Relaxed point defects in Mg2GaSbO6 (R3)

Each is one defect in a periodic cell, named by the atoms that it adds and removes. Nearby atoms may have rearranged, and its site needn't be the most stable one. Unless it was free, the lattice is the bulk crystal's, which may come from another functional.

O in place of one Mg atom (Ga8Mg15O49Sb8, charge +1, atomic moments summing to 0.9 μB), loosely relaxed in r2SCAN:
80
Lattice="-5.1128 -8.8557 0 -10.2257 0 0 -5.1128 -2.9519 -9.2989" pbc="T T T"
Mg -10.265 -8.957 -9.064
Mg -15.331 -8.839 -9.002
Mg -12.683 -4.469 -9.031
Mg -7.693 -4.362 -8.924
O -9.377 -7.188 -8.295
O -9.208 -10.377 -8.1
O -14.31 -10.35 -8.085
O -12.046 -8.961 -8.101
O -17.166 -8.937 -8.093
O -14.519 -7.197 -8.086
O -6.642 -5.924 -8.077
O -14.591 -4.517 -8.098
O -11.949 -2.754 -8.082
O -6.839 -2.758 -8.086
O -11.822 -5.931 -8
O -9.445 -4.429 -7.931
Ga -12.775 -7.382 -7.25
Ga -7.55 -7.356 -7.187
Ga -10.225 -2.863 -7.197
Ga -5.102 -2.938 -7.244
Sb -17.902 -10.31 -6.797
Sb -12.759 -10.304 -6.775
Sb -15.297 -5.865 -6.789
Sb -10.29 -5.787 -6.794
O -11.041 -10.482 -5.852
O -13.482 -8.723 -5.86
O -8.403 -8.709 -5.909
O -11.167 -7.294 -5.895
O -8.53 -6.092 -5.934
O -5.816 -4.309 -5.851
O -16.193 -10.456 -5.83
O -16.322 -7.273 -5.844
O -13.621 -6.058 -5.812
O -10.975 -4.266 -5.781
O -13.784 -2.851 -5.84
O -8.67 -2.815 -5.81
Mg -7.681 -4.412 -5.055
Mg -15.316 -8.829 -5.013
Mg -10.224 -8.833 -5.009
Mg -12.816 -4.406 -5.023
Mg -12.772 -7.389 -4.376
Mg -7.684 -7.362 -4.368
Mg -10.242 -2.939 -4.319
Mg -5.127 -2.938 -4.341
O -11.757 -8.898 -3.49
O -6.632 -8.871 -3.487
O -14.607 -7.505 -3.45
O -11.934 -5.755 -3.477
O -6.878 -5.724 -3.491
O -9.235 -4.5 -3.47
O -9.478 -7.53 -3.436
O -4.105 -4.483 -3.401
O -6.955 -3.073 -3.448
O -9.41 -1.312 -3.43
O -4.278 -1.332 -3.428
O -12.132 -3.048 -3.316
Ga -5.145 -5.944 -2.668
Ga -2.536 -1.355 -2.675
Ga -10.192 -5.954 -2.606
Ga -7.646 -1.458 -2.596
Sb -12.76 -4.556 -2.155
Sb -7.709 -4.409 -2.168
Sb -15.334 -8.872 -2.13
Sb -10.252 -8.887 -2.123
O -8.505 -9.084 -1.21
O -13.647 -9.025 -1.189
O -10.926 -7.269 -1.215
O -5.873 -7.316 -1.227
O -13.788 -5.909 -1.222
O -8.679 -5.835 -1.227
O -5.999 -4.799 -1.235
O -11.068 -4.594 -1.2
O -8.409 -2.865 -1.214
O -11.299 -1.427 -1.229
O -6.202 -1.357 -1.246
O -3.309 -3.082 -0.844
Mg -12.76 -7.422 -0.353
Mg -7.704 -7.389 -0.362
Mg -10.231 -2.934 -0.351
O -4.506 -3.397 -0.229

O in place of one Mg atom (Ga8Mg15O49Sb8, charge -1, atomic moments summing to 0.9 μB), loosely relaxed in r2SCAN:
80
Lattice="-5.1128 -8.8557 0 -10.2257 0 0 -5.1128 -2.9519 -9.2989" pbc="T T T"
Mg -15.337 -8.849 -8.981
Mg -12.693 -4.469 -8.988
Mg -7.761 -4.474 -9.005
Mg -10.177 -8.818 -8.931
O -14.319 -10.374 -8.071
O -9.207 -10.386 -8.069
O -17.162 -8.968 -8.06
O -12.047 -8.976 -8.079
O -14.525 -7.221 -8.058
O -6.643 -5.957 -8.066
O -14.594 -4.545 -8.072
O -11.959 -2.769 -8.068
O -6.848 -2.792 -8.082
O -9.363 -7.31 -7.967
O -11.862 -5.951 -7.981
O -9.447 -4.473 -7.989
Ga -12.776 -7.387 -7.203
Ga -7.656 -7.373 -7.192
Ga -10.222 -2.951 -7.209
Ga -5.107 -2.959 -7.239
Sb -10.223 -5.906 -6.883
Sb -17.892 -10.337 -6.757
Sb -12.768 -10.332 -6.774
Sb -15.329 -5.897 -6.764
O -16.161 -10.49 -5.836
O -11.048 -10.494 -5.842
O -13.495 -8.756 -5.846
O -8.355 -8.791 -5.783
O -16.335 -7.305 -5.82
O -11.221 -7.297 -5.837
O -13.651 -6.071 -5.785
O -8.51 -6.076 -5.833
O -10.927 -4.337 -5.845
O -5.833 -4.323 -5.838
O -13.786 -2.894 -5.837
O -8.656 -2.843 -5.8
Mg -7.688 -4.433 -5.059
Mg -15.329 -8.858 -4.993
Mg -10.222 -8.832 -5.001
Mg -12.753 -4.434 -5.013
Mg -12.758 -7.375 -4.366
Mg -10.232 -2.947 -4.364
Mg -7.68 -7.374 -4.34
Mg -5.117 -2.946 -4.314
O -11.755 -8.882 -3.473
O -14.602 -7.517 -3.46
O -9.249 -4.502 -3.467
O -12.05 -3.074 -3.482
O -6.656 -8.904 -3.423
O -9.494 -7.486 -3.421
O -11.983 -5.738 -3.425
O -6.835 -5.714 -3.415
O -4.119 -4.484 -3.412
O -6.973 -3.059 -3.431
O -9.404 -1.305 -3.422
O -4.3 -1.31 -3.418
Ga -5.068 -5.956 -2.65
Ga -10.257 -5.924 -2.588
Ga -2.554 -1.489 -2.586
Ga -7.657 -1.42 -2.576
Sb -7.753 -4.401 -2.186
Sb -10.222 -8.854 -2.112
Sb -15.347 -8.847 -2.116
Sb -12.773 -4.41 -2.12
O -13.653 -8.977 -1.184
O -8.501 -8.998 -1.192
O -10.933 -7.248 -1.195
O -5.829 -7.224 -1.224
O -13.8 -5.822 -1.203
O -8.643 -5.822 -1.195
O -11.03 -4.596 -1.207
O -8.411 -2.855 -1.202
O -3.085 -2.806 -1.225
O -11.206 -1.373 -1.173
O -6.25 -1.244 -1.206
O -6.029 -4.621 -1.08
O -5.342 -3.382 -1.115
Mg -12.773 -7.379 -0.336
Mg -7.656 -7.382 -0.337
Mg -10.242 -2.931 -0.327

O in place of one Mg atom (Ga8Mg15O49Sb8, charge -3, atomic moments summing to 0.9 μB), loosely relaxed in r2SCAN:
80
Lattice="-5.1128 -8.8557 0 -10.2257 0 0 -5.1128 -2.9519 -9.2989" pbc="T T T"
Mg -15.382 -8.876 -8.971
Mg -10.242 -8.846 -8.966
Mg -7.694 -4.438 -8.985
Mg -12.855 -4.366 -8.854
O -14.798 -4.655 -8.271
O -11.843 -2.667 -8.207
O -14.322 -10.365 -8.076
O -9.246 -10.363 -8.063
O -17.201 -8.967 -8.061
O -12.086 -8.946 -8.1
O -14.532 -7.279 -8.072
O -9.467 -7.184 -8.067
O -6.724 -6.036 -8.118
O -9.526 -4.548 -8.052
O -6.875 -2.787 -8.119
O -11.804 -5.936 -8.03
Ga -12.793 -7.38 -7.199
Ga -7.724 -7.396 -7.229
Ga -5.146 -3.008 -7.196
Ga -10.231 -2.942 -7.236
Sb -12.787 -10.336 -6.788
Sb -15.366 -5.938 -6.83
Sb -17.924 -10.379 -6.738
Sb -10.252 -5.895 -6.708
O -13.557 -3.478 -6.663
O -5.86 -4.39 -5.96
O -16.127 -10.49 -5.873
O -11.087 -10.514 -5.947
O -8.397 -8.647 -5.891
O -13.505 -8.777 -5.826
O -11.22 -7.354 -5.815
O -16.348 -7.318 -5.839
O -13.66 -6.117 -5.84
O -8.509 -5.991 -5.815
O -10.984 -4.314 -5.81
O -8.673 -2.891 -5.849
O -3.434 -2.159 -5.104
Mg -15.352 -8.852 -5
Mg -13.015 -4.28 -4.97
Mg -7.54 -4.331 -4.96
Mg -10.131 -9.154 -4.927
Mg -7.717 -7.352 -4.363
Mg -12.76 -7.384 -4.335
Mg -10.237 -2.975 -4.347
O -11.792 -8.904 -3.375
O -6.688 -8.906 -3.437
O -14.633 -7.508 -3.421
O -9.498 -7.48 -3.374
O -11.967 -5.777 -3.391
O -6.873 -5.734 -3.415
O -4.06 -4.569 -3.381
O -9.259 -4.489 -3.403
O -7.069 -3.062 -3.385
O -9.436 -1.311 -3.412
O -12.001 -3.105 -3.333
O -4.327 -1.237 -3.24
Ga -10.241 -5.906 -2.581
Ga -5.134 -5.888 -2.589
Ga -2.598 -1.514 -2.607
Ga -7.67 -1.483 -2.543
Sb -15.375 -8.86 -2.117
Sb -12.81 -4.465 -2.095
Sb -7.699 -4.404 -2.108
Sb -10.247 -8.833 -2.037
O -13.666 -9.006 -1.165
O -5.859 -7.274 -1.199
O -10.973 -7.242 -1.171
O -8.685 -5.829 -1.176
O -11.088 -4.625 -1.156
O -5.977 -4.593 -1.165
O -3.295 -2.879 -1.153
O -11.289 -1.409 -1.219
O -8.536 -8.985 -1.078
O -13.808 -5.856 -1.124
O -8.427 -2.861 -1.138
O -6.177 -1.379 -1.11
Mg -10.285 -2.973 -0.398
Mg -12.802 -7.373 -0.3
Mg -7.677 -7.362 -0.332
Mg -5.155 -2.936 -0.329

O in place of one Ga atom (Ga7Mg16O49Sb8, charge +1, atomic moments summing to 1.7 μB), loosely relaxed in r2SCAN:
80
Lattice="-5.1128 -8.8557 0 -10.2257 0 0 -5.1128 -2.9519 -9.2989" pbc="T T T"
Mg -12.644 -4.404 -9.076
Mg -15.34 -8.84 -8.991
Mg -10.302 -8.822 -9.043
Mg -7.707 -4.487 -9.043
O -9.206 -10.656 -8.153
O -7.168 -2.755 -8.171
O -14.297 -10.393 -8.056
O -17.253 -9.038 -8.102
O -12.074 -8.952 -8.064
O -9.418 -7.24 -8.091
O -14.541 -7.046 -8.096
O -11.769 -5.946 -8.09
O -6.632 -5.923 -8.076
O -9.502 -4.567 -8.085
O -14.491 -4.22 -8.12
O -11.918 -2.793 -8.049
O -4.773 -2.981 -7.682
Ga -7.69 -7.397 -7.242
Ga -12.805 -7.339 -7.236
Ga -10.16 -2.985 -7.196
Sb -10.23 -5.916 -6.775
Sb -17.824 -10.383 -6.699
Sb -12.743 -10.283 -6.692
Sb -15.419 -5.894 -6.671
O -8.416 -8.802 -5.895
O -13.549 -8.687 -5.864
O -16.379 -7.387 -5.869
O -8.506 -6.103 -5.854
O -13.636 -6.013 -5.873
O -16.109 -10.491 -5.819
O -11.259 -7.291 -5.838
O -10.911 -4.337 -5.828
O -8.665 -2.868 -5.825
O -11.117 -10.405 -5.737
O -5.881 -4.426 -5.723
O -13.65 -2.862 -5.684
Mg -15.334 -8.852 -4.96
Mg -10.237 -8.833 -4.994
Mg -12.737 -4.467 -4.956
Mg -7.7 -4.444 -4.982
Mg -5.139 -2.95 -4.493
Mg -12.793 -7.384 -4.33
Mg -7.675 -7.392 -4.329
Mg -10.213 -2.949 -4.318
O -9.503 -7.492 -3.45
O -11.776 -8.881 -3.407
O -6.653 -8.92 -3.423
O -14.636 -7.487 -3.433
O -11.977 -5.751 -3.421
O -6.891 -5.765 -3.389
O -9.227 -4.481 -3.416
O -4.105 -4.493 -3.42
O -12.037 -3.082 -3.399
O -6.958 -3.07 -3.43
O -9.404 -1.295 -3.43
O -4.294 -1.315 -3.446
Ga -10.229 -5.912 -2.592
Ga -5.138 -5.898 -2.603
Ga -7.661 -1.471 -2.618
Ga -2.565 -1.486 -2.608
Sb -15.336 -8.854 -2.108
Sb -10.205 -8.87 -2.145
Sb -12.813 -4.448 -2.113
Sb -7.68 -4.409 -2.117
O -13.589 -9.006 -1.213
O -8.494 -9.029 -1.216
O -10.889 -7.291 -1.191
O -5.835 -7.29 -1.167
O -13.805 -5.861 -1.162
O -8.698 -5.793 -1.164
O -11.1 -4.632 -1.172
O -5.96 -4.593 -1.19
O -3.274 -2.864 -1.189
O -8.396 -2.829 -1.177
O -11.211 -1.407 -1.163
O -6.091 -1.417 -1.207
Mg -12.704 -7.389 -0.423
Mg -7.702 -7.347 -0.402
Mg -10.262 -3.005 -0.417
Mg -5.106 -2.966 -0.365

O in place of one Ga atom (Ga7Mg16O49Sb8, charge -1), loosely relaxed in r2SCAN:
80
Lattice="-5.1128 -8.8557 0 -10.2257 0 0 -5.1128 -2.9519 -9.2989" pbc="T T T"
Mg -10.253 -8.808 -9.014
Mg -7.678 -4.473 -9.031
Mg -12.795 -4.425 -8.992
Mg -15.342 -8.878 -8.948
O -9.221 -10.284 -8.15
O -14.609 -4.675 -8.166
O -6.739 -2.757 -8.17
O -14.224 -10.433 -8.081
O -17.207 -9.017 -8.071
O -12.057 -8.962 -8.069
O -14.562 -7.226 -8.056
O -9.407 -7.2 -8.084
O -11.774 -5.962 -8.083
O -6.695 -5.958 -8.074
O -9.499 -4.532 -8.083
O -5.244 -2.906 -8.123
O -11.98 -2.798 -8.08
Ga -12.828 -7.363 -7.221
Ga -7.663 -7.413 -7.219
Ga -10.221 -2.931 -7.225
Sb -10.232 -5.902 -6.774
Sb -17.973 -10.404 -6.739
Sb -12.7 -10.31 -6.697
Sb -15.379 -5.828 -6.744
O -16.163 -10.493 -5.88
O -16.359 -7.323 -5.86
O -8.644 -2.893 -5.862
O -8.403 -8.766 -5.841
O -13.523 -8.743 -5.844
O -11.244 -7.292 -5.832
O -13.627 -6.062 -5.845
O -8.53 -6.088 -5.826
O -10.925 -4.328 -5.837
O -11.123 -10.383 -5.68
O -5.9 -4.446 -5.687
O -13.67 -2.883 -5.686
Mg -15.359 -8.851 -5.023
Mg -10.227 -8.816 -4.968
Mg -7.7 -4.452 -4.979
Mg -12.763 -4.446 -4.987
Mg -5.12 -2.959 -4.547
Mg -12.802 -7.378 -4.344
Mg -7.669 -7.387 -4.347
Mg -10.229 -2.94 -4.349
O -11.783 -8.865 -3.38
O -6.659 -8.918 -3.437
O -14.634 -7.496 -3.437
O -9.498 -7.485 -3.406
O -6.891 -5.764 -3.383
O -11.966 -5.746 -3.421
O -9.228 -4.478 -3.424
O -4.101 -4.48 -3.424
O -12.023 -3.078 -3.391
O -6.951 -3.066 -3.425
O -9.409 -1.302 -3.44
O -4.304 -1.302 -3.412
Ga -10.234 -5.898 -2.562
Ga -5.124 -5.898 -2.608
Ga -7.668 -1.472 -2.597
Ga -2.562 -1.486 -2.608
Sb -15.346 -8.86 -2.113
Sb -10.225 -8.862 -2.105
Sb -12.797 -4.43 -2.12
Sb -7.677 -4.41 -2.12
O -13.618 -9.014 -1.201
O -8.496 -9.015 -1.178
O -10.924 -7.287 -1.158
O -5.85 -7.27 -1.212
O -13.797 -5.837 -1.199
O -8.69 -5.807 -1.173
O -11.086 -4.615 -1.17
O -5.957 -4.584 -1.186
O -3.292 -2.854 -1.194
O -8.398 -2.849 -1.197
O -11.239 -1.426 -1.208
O -6.124 -1.406 -1.178
Mg -7.683 -7.339 -0.372
Mg -5.125 -2.944 -0.351
Mg -12.783 -7.374 -0.346
Mg -10.235 -2.987 -0.338

O in place of one Ga atom (Ga7Mg16O49Sb8, charge -3), loosely relaxed in r2SCAN:
80
Lattice="-5.1128 -8.8557 0 -10.2257 0 0 -5.1128 -2.9519 -9.2989" pbc="T T T"
Mg -7.571 -4.458 -8.985
Mg -12.754 -4.409 -8.98
Mg -10.22 -8.886 -8.932
Mg -15.354 -8.843 -8.946
O -9.094 -10.241 -8.158
O -14.417 -4.802 -8.156
O -5.927 -3.442 -8.224
O -7.223 -2.674 -8.171
O -12.057 -8.913 -8.051
O -9.373 -7.204 -8.072
O -11.726 -5.965 -8.091
O -6.666 -6.024 -8.101
O -9.481 -4.529 -8.076
O -11.931 -2.807 -8.088
O -14.357 -10.306 -8.024
O -17.105 -8.984 -8.043
O -14.551 -7.294 -8.031
Ga -7.609 -7.43 -7.213
Ga -12.836 -7.327 -7.23
Ga -10.212 -2.901 -7.221
Sb -17.999 -10.399 -6.785
Sb -10.2 -5.899 -6.776
Sb -15.347 -5.762 -6.789
Sb -12.741 -10.281 -6.705
O -16.205 -10.493 -5.845
O -13.515 -8.722 -5.797
O -8.376 -8.742 -5.825
O -16.33 -7.272 -5.841
O -11.217 -7.282 -5.825
O -13.607 -6.069 -5.82
O -8.511 -6.058 -5.814
O -10.92 -4.338 -5.833
O -8.687 -2.855 -5.81
O -11.152 -10.375 -5.682
O -13.662 -2.869 -5.676
O -5.876 -4.481 -5.612
Mg -15.374 -8.833 -5.04
Mg -10.209 -8.822 -4.997
Mg -12.763 -4.438 -5.004
Mg -7.696 -4.415 -4.994
Mg -5.113 -2.949 -4.585
Mg -12.803 -7.371 -4.351
Mg -7.649 -7.367 -4.369
Mg -10.236 -2.918 -4.361
O -11.777 -8.862 -3.385
O -6.651 -8.892 -3.443
O -14.62 -7.489 -3.404
O -9.494 -7.475 -3.423
O -6.881 -5.774 -3.364
O -11.956 -5.744 -3.424
O -9.215 -4.47 -3.429
O -4.095 -4.475 -3.413
O -12.035 -3.09 -3.426
O -6.935 -3.064 -3.431
O -9.396 -1.288 -3.446
O -4.303 -1.298 -3.436
Ga -10.224 -5.892 -2.569
Ga -5.111 -5.895 -2.583
Ga -7.665 -1.47 -2.603
Ga -2.554 -1.479 -2.638
Sb -15.346 -8.863 -2.091
Sb -10.218 -8.856 -2.119
Sb -12.782 -4.418 -2.123
Sb -7.652 -4.419 -2.126
O -11.223 -1.514 -1.339
O -13.597 -9.019 -1.211
O -8.492 -9.003 -1.224
O -10.93 -7.28 -1.179
O -5.855 -7.278 -1.187
O -13.774 -5.826 -1.206
O -8.688 -5.802 -1.184
O -11.058 -4.593 -1.195
O -5.939 -4.589 -1.177
O -8.369 -2.855 -1.224
O -3.275 -2.843 -1.197
O -6.099 -1.415 -1.188
Mg -12.79 -7.357 -0.3
Mg -7.719 -7.329 -0.343
Mg -10.177 -2.96 -0.303
Mg -5.089 -2.953 -0.333

O in place of one Ga atom (Ga7Mg16O49Sb8, charge -5), loosely relaxed in r2SCAN:
80
Lattice="-5.1128 -8.8557 0 -10.2257 0 0 -5.1128 -2.9519 -9.2989" pbc="T T T"
Mg -7.664 -4.389 -9.089
Mg -10.218 -8.895 -8.957
Mg -15.386 -8.872 -8.949
Mg -12.926 -4.242 -8.634
O -14.78 -4.767 -8.364
O -16.841 -11.482 -8.344
O -6.991 -2.761 -8.194
O -9.13 -10.271 -8.147
O -17.14 -8.961 -8.069
O -12.023 -8.927 -8.09
O -14.566 -7.299 -8.066
O -9.447 -7.198 -8.112
O -11.807 -5.96 -8.068
O -6.789 -5.986 -8.105
O -9.52 -4.546 -8.107
O -14.301 -10.283 -8.048
Ga -7.667 -7.471 -7.252
Ga -10.195 -2.872 -7.305
Ga -12.859 -7.4 -7.225
Sb -15.386 -5.779 -6.865
Sb -12.642 -10.396 -6.812
Sb -10.237 -5.903 -6.793
O -13.291 -3.613 -6.792
Sb -18.054 -10.559 -6.735
O -16.162 -10.535 -5.905
O -13.471 -8.804 -5.857
O -8.408 -8.715 -5.885
O -16.344 -7.269 -5.878
O -13.672 -6.132 -5.855
O -8.641 -2.892 -5.864
O -11.23 -7.295 -5.82
O -8.535 -6.063 -5.837
O -10.867 -4.355 -5.806
O -11.11 -10.383 -5.684
O -5.854 -4.421 -5.703
Mg -15.357 -8.854 -5.133
Mg -12.819 -4.357 -5.105
Mg -10.218 -8.826 -4.952
Mg -7.675 -4.445 -5.036
O -3.265 -2.268 -4.898
Mg -5.157 -2.924 -4.522
Mg -12.835 -7.39 -4.377
Mg -7.692 -7.373 -4.427
Mg -10.174 -2.959 -4.424
O -6.712 -8.923 -3.524
O -14.679 -7.515 -3.461
O -9.217 -4.514 -3.469
O -4.104 -4.492 -3.461
O -9.432 -1.312 -3.454
O -9.522 -7.49 -3.427
O -11.999 -5.77 -3.44
O -6.881 -5.767 -3.43
O -6.969 -3.063 -3.441
O -11.87 -8.828 -3.331
O -11.851 -3.183 -3.334
O -4.53 -1.252 -3.287
Ga -2.673 -1.602 -3.133
Ga -10.249 -5.906 -2.61
Ga -5.129 -5.912 -2.614
Ga -7.707 -1.464 -2.513
Sb -7.681 -4.431 -2.155
Sb -15.417 -8.89 -2.14
Sb -12.803 -4.442 -2.138
Sb -10.306 -8.814 -2.018
O -5.891 -7.271 -1.255
O -8.455 -2.895 -1.275
O -3.349 -2.869 -1.286
O -11.314 -1.433 -1.289
O -13.696 -8.997 -1.199
O -10.993 -7.176 -1.226
O -13.821 -5.848 -1.229
O -8.679 -5.831 -1.212
O -11.092 -4.63 -1.186
O -5.963 -4.586 -1.215
O -6.214 -1.405 -1.152
O -8.618 -8.936 -1.115
Mg -10.282 -2.986 -0.429
Mg -5.169 -2.924 -0.351
Mg -7.708 -7.379 -0.304
Mg -12.802 -7.324 -0.266

O in place of one Ga atom (Ga7Mg16O49Sb8, charge +2, atomic moments summing to 0.8 μB), loosely relaxed in r2SCAN:
80
Lattice="-5.1128 -8.8557 0 -10.2257 0 0 -5.1128 -2.9519 -9.2989" pbc="T T T"
Mg -10.296 -8.813 -9.053
Mg -12.644 -4.4 -9.08
Mg -15.354 -8.839 -8.996
Mg -7.703 -4.495 -9.046
O -9.25 -10.651 -8.147
O -14.308 -10.403 -8.084
O -17.26 -9.044 -8.102
O -9.419 -7.239 -8.094
O -14.538 -7.041 -8.097
O -11.768 -5.941 -8.098
O -6.631 -5.923 -8.072
O -9.5 -4.564 -8.091
O -14.532 -4.146 -8.119
O -11.936 -2.793 -8.057
O -7.143 -2.759 -8.139
O -12.057 -8.961 -8.04
O -4.801 -2.947 -7.675
Ga -7.696 -7.409 -7.244
Ga -12.801 -7.318 -7.246
Ga -10.183 -2.996 -7.206
Sb -10.226 -5.912 -6.78
Sb -17.811 -10.385 -6.683
Sb -12.813 -10.271 -6.727
Sb -15.431 -5.902 -6.669
O -8.406 -8.792 -5.896
O -13.559 -8.685 -5.868
O -16.376 -7.384 -5.858
O -11.263 -7.288 -5.851
O -8.508 -6.106 -5.855
O -13.64 -5.992 -5.887
O -16.088 -10.493 -5.828
O -10.908 -4.33 -5.836
O -8.662 -2.862 -5.83
O -5.881 -4.411 -5.709
O -13.671 -2.832 -5.687
O -11.189 -10.379 -5.617
Mg -10.177 -8.766 -4.992
Mg -12.743 -4.43 -4.965
Mg -7.719 -4.445 -4.977
Mg -15.343 -8.854 -4.944
Mg -12.805 -7.364 -4.353
Mg -5.098 -2.979 -4.418
Mg -7.656 -7.388 -4.326
Mg -10.222 -2.952 -4.309
O -11.77 -8.93 -3.481
O -6.649 -8.927 -3.421
O -14.631 -7.493 -3.435
O -9.491 -7.499 -3.446
O -11.973 -5.759 -3.431
O -6.877 -5.755 -3.401
O -9.219 -4.485 -3.421
O -4.096 -4.5 -3.416
O -12.025 -3.095 -3.385
O -6.949 -3.072 -3.418
O -9.406 -1.303 -3.428
O -4.281 -1.313 -3.45
Ga -10.229 -5.914 -2.602
Ga -5.128 -5.907 -2.603
Ga -7.677 -1.493 -2.609
Ga -2.546 -1.502 -2.608
Sb -15.331 -8.858 -2.11
Sb -10.179 -8.884 -2.14
Sb -12.805 -4.46 -2.11
Sb -7.674 -4.418 -2.114
O -13.569 -9.006 -1.23
O -8.481 -9.042 -1.207
O -10.903 -7.312 -1.217
O -5.833 -7.293 -1.169
O -13.805 -5.87 -1.168
O -8.696 -5.806 -1.165
O -11.096 -4.655 -1.171
O -5.959 -4.598 -1.184
O -3.264 -2.866 -1.184
O -8.392 -2.835 -1.171
O -11.196 -1.411 -1.151
O -6.095 -1.417 -1.226
Mg -12.703 -7.387 -0.417
Mg -7.699 -7.356 -0.412
Mg -10.263 -3.03 -0.436
Mg -5.103 -2.967 -0.369

O in place of one Ga atom (Ga7Mg16O49Sb8, charge -2, atomic moments summing to 0.9 μB), loosely relaxed in r2SCAN:
80
Lattice="-5.1128 -8.8557 0 -10.2257 0 0 -5.1128 -2.9519 -9.2989" pbc="T T T"
Mg -10.217 -8.859 -8.967
Mg -7.705 -4.507 -9.047
Mg -12.788 -4.414 -8.97
Mg -15.327 -8.871 -8.946
O -9.082 -10.206 -8.17
O -14.508 -4.754 -8.152
O -5.572 -2.946 -8.177
O -7.008 -2.793 -8.166
O -14.276 -10.399 -8.059
O -12.053 -8.977 -8.06
O -9.38 -7.194 -8.085
O -11.753 -5.979 -8.088
O -6.677 -5.949 -8.083
O -9.506 -4.532 -8.082
O -11.943 -2.802 -8.086
O -17.091 -8.97 -8.038
O -14.547 -7.286 -8.034
Ga -12.823 -7.366 -7.223
Ga -7.621 -7.413 -7.221
Ga -10.231 -2.925 -7.216
Sb -17.982 -10.381 -6.781
Sb -10.216 -5.91 -6.777
Sb -15.337 -5.807 -6.766
Sb -12.74 -10.303 -6.689
O -16.18 -10.496 -5.859
O -13.527 -8.74 -5.815
O -8.376 -8.743 -5.825
O -16.338 -7.282 -5.841
O -11.228 -7.304 -5.837
O -13.603 -6.075 -5.821
O -8.519 -6.072 -5.825
O -10.925 -4.343 -5.835
O -8.67 -2.887 -5.834
O -11.151 -10.386 -5.682
O -5.889 -4.447 -5.689
O -13.655 -2.858 -5.683
Mg -15.375 -8.843 -5.022
Mg -10.212 -8.829 -4.991
Mg -12.766 -4.436 -5.003
Mg -7.687 -4.443 -4.988
Mg -5.112 -2.957 -4.582
Mg -7.663 -7.379 -4.359
Mg -10.23 -2.935 -4.354
Mg -12.804 -7.375 -4.343
O -11.79 -8.867 -3.384
O -6.658 -8.907 -3.429
O -14.63 -7.497 -3.417
O -9.502 -7.483 -3.416
O -6.883 -5.766 -3.385
O -11.957 -5.741 -3.428
O -9.222 -4.479 -3.429
O -4.097 -4.48 -3.432
O -12.024 -3.074 -3.399
O -6.945 -3.068 -3.43
O -9.414 -1.302 -3.428
O -4.309 -1.299 -3.429
Ga -10.23 -5.896 -2.565
Ga -5.117 -5.897 -2.598
Ga -7.671 -1.476 -2.594
Ga -2.566 -1.481 -2.623
Sb -15.347 -8.86 -2.091
Sb -10.234 -8.862 -2.116
Sb -12.789 -4.424 -2.129
Sb -7.665 -4.418 -2.126
O -13.61 -9.017 -1.199
O -8.511 -9.016 -1.196
O -10.928 -7.281 -1.171
O -5.861 -7.272 -1.199
O -13.783 -5.831 -1.217
O -8.686 -5.813 -1.181
O -11.072 -4.596 -1.185
O -5.952 -4.599 -1.181
O -8.385 -2.859 -1.211
O -3.306 -2.856 -1.206
O -11.252 -1.443 -1.221
O -6.121 -1.414 -1.184
Mg -7.706 -7.348 -0.356
Mg -12.78 -7.353 -0.313
Mg -10.203 -2.973 -0.307
Mg -5.133 -2.963 -0.347

O in place of one Ga atom (Ga7Mg16O49Sb8, charge -4, atomic moments summing to 0.9 μB), loosely relaxed in r2SCAN:
80
Lattice="-5.1128 -8.8557 0 -10.2257 0 0 -5.1128 -2.9519 -9.2989" pbc="T T T"
Mg -15.371 -8.874 -8.963
Mg -10.227 -8.883 -8.971
Mg -7.652 -4.4 -8.978
Mg -12.902 -4.296 -8.761
O -14.742 -4.749 -8.336
O -11.784 -2.665 -8.308
O -9.131 -10.269 -8.192
O -6.991 -2.753 -8.183
O -14.319 -10.317 -8.078
O -17.144 -8.963 -8.083
O -12.04 -8.931 -8.1
O -14.571 -7.286 -8.078
O -9.442 -7.193 -8.106
O -6.757 -5.984 -8.106
O -11.807 -5.949 -8.069
O -9.527 -4.539 -8.095
Ga -10.208 -2.883 -7.277
Ga -12.861 -7.403 -7.24
Ga -7.66 -7.445 -7.25
Sb -18.037 -10.489 -6.81
Sb -12.668 -10.395 -6.81
Sb -10.244 -5.903 -6.781
Sb -15.373 -5.774 -6.846
O -13.374 -3.594 -6.736
O -16.201 -10.527 -5.91
O -13.495 -8.802 -5.873
O -8.393 -8.719 -5.899
O -16.342 -7.272 -5.877
O -13.663 -6.13 -5.851
O -8.677 -2.887 -5.859
O -11.234 -7.306 -5.833
O -8.542 -6.066 -5.835
O -10.897 -4.349 -5.811
O -11.151 -10.385 -5.674
O -5.884 -4.434 -5.699
Mg -15.368 -8.86 -5.129
Mg -12.82 -4.398 -5.068
O -3.403 -2.372 -5.115
Mg -10.196 -8.85 -5
Mg -7.704 -4.439 -5.027
Mg -5.201 -2.942 -4.523
Mg -12.822 -7.401 -4.395
Mg -7.676 -7.385 -4.416
Mg -10.233 -2.939 -4.403
O -6.692 -8.917 -3.476
O -14.652 -7.501 -3.461
O -11.993 -5.743 -3.46
O -9.234 -4.491 -3.453
O -4.118 -4.478 -3.453
O -9.431 -1.309 -3.451
O -11.835 -8.857 -3.37
O -9.518 -7.491 -3.444
O -6.893 -5.766 -3.417
O -6.978 -3.069 -3.435
O -11.967 -3.086 -3.344
O -4.396 -1.283 -3.342
Ga -10.25 -5.903 -2.613
Ga -5.132 -5.903 -2.619
Ga -2.613 -1.487 -2.647
Ga -7.698 -1.474 -2.549
Sb -15.377 -8.862 -2.142
Sb -10.281 -8.841 -2.092
Sb -12.807 -4.423 -2.149
Sb -7.686 -4.434 -2.139
O -11.297 -1.416 -1.261
O -13.657 -9.005 -1.215
O -8.548 -8.996 -1.198
O -5.87 -7.267 -1.248
O -10.966 -7.224 -1.237
O -13.806 -5.832 -1.24
O -8.686 -5.841 -1.211
O -11.093 -4.622 -1.208
O -5.961 -4.583 -1.212
O -8.429 -2.881 -1.248
O -3.324 -2.86 -1.217
O -6.172 -1.408 -1.179
Mg -10.267 -2.998 -0.399
Mg -7.691 -7.39 -0.317
Mg -12.796 -7.331 -0.32
Mg -5.162 -2.932 -0.339
